Relaxed crystal structures

CePt5Sb (R-3), relaxed in PBE:
{"group": "R-3", "cell": {"a": 5.389, "c": 31.435}, "sites": [["Ce", "3a", 0, 0, 0], ["Ce", "3b", 0, 0, 0.5], ["Pt", "6c", 0, 0, 0.1661], ["Pt", "6c", 0, 0, 0.3137], ["Pt", "18f", 0.002, 0.4507, 0.5733], ["Sb", "6c", 0, 0, 0.3944]]}

CePt2Si2 (P4/nmm), relaxed in PBE:
{"group": "P4/nmm", "origin": 2, "cell": {"a": 4.258, "c": 9.84}, "sites": [["Ce", "2c", 0.25, 0.25, 0.7467], ["Pt", "2a", 0.75, 0.25, 0], ["Pt", "2c", 0.25, 0.25, 0.3789], ["Si", "2b", 0.75, 0.25, 0.5], ["Si", "2c", 0.25, 0.25, 0.1328]]}

CePt2Be2 (P-3m1), relaxed in PBE:
{"group": "P-3m1", "cell": {"a": 3.963, "c": 6.506}, "sites": [["Ce", "1a", 0, 0, 0], ["Pt", "2d", "1/3", "2/3", 0.2995], ["Be", "2d", "1/3", "2/3", 0.6533]]}

CePt (Pm-3m), relaxed in PBE:
{"group": "Pm-3m", "cell": {"a": 3.575}, "sites": [["Ce", "1a", 0, 0, 0], ["Pt", "1b", 0.5, 0.5, 0.5]]}

CaCePt2 (Fm-3m), relaxed in PBE:
{"group": "Fm-3m", "cell": {"a": 7.074}, "sites": [["Ce", "4a", 0, 0, 0], ["Ca", "4b", 0.5, 0.5, 0.5], ["Pt", "8c", 0.25, 0.25, 0.25]]}

CaPt (Cmcm), no spin, relaxed in PBE:
{"group": "Cmcm", "cell": {"a": 3.977, "b": 10.641, "c": 4.414}, "sites": [["Ca", "4c", 0, 0.1419, 0.25], ["Pt", "4c", 0, 0.424, 0.25]]}

CeEuPt2 (Fm-3m), relaxed in PBE:
{"group": "Fm-3m", "cell": {"a": 7.164}, "sites": [["Ce", "4a", 0, 0, 0], ["Eu", "4b", 0.5, 0.5, 0.5], ["Pt", "8c", 0.25, 0.25, 0.25]]}

CePtSi (I41md), relaxed in PBE:
{"group": "I4_1md", "cell": {"a": 4.136, "c": 14.747}, "sites": [["Ce", "4a", 0, 0, 0], ["Pt", "4a", 0, 0, 0.5842], ["Si", "4a", 0, 0, 0.4188]]}

CePt3Be6 (P63/m), relaxed in PBE:
{"group": "P6_3/m", "cell": {"a": 8.719, "c": 3.844}, "sites": [["Ce", "2c", "1/3", "2/3", 0.25], ["Pt", "6h", 0.3576, 0.2692, 0.25], ["Be", "6h", 0.4394, 0.0461, 0.25], ["Be", "6h", 0.0391, 0.1701, 0.25]]}

CePt2Be4 (P42/mnm), relaxed in PBE:
{"group": "P4_2/mnm", "cell": {"a": 7.036, "c": 3.903}, "sites": [["Ce", "2b", 0, 0, 0.5], ["Pt", "4g", 0.224, 0.776, 0], ["Be", "8i", 0.0888, 0.3625, 0]]}
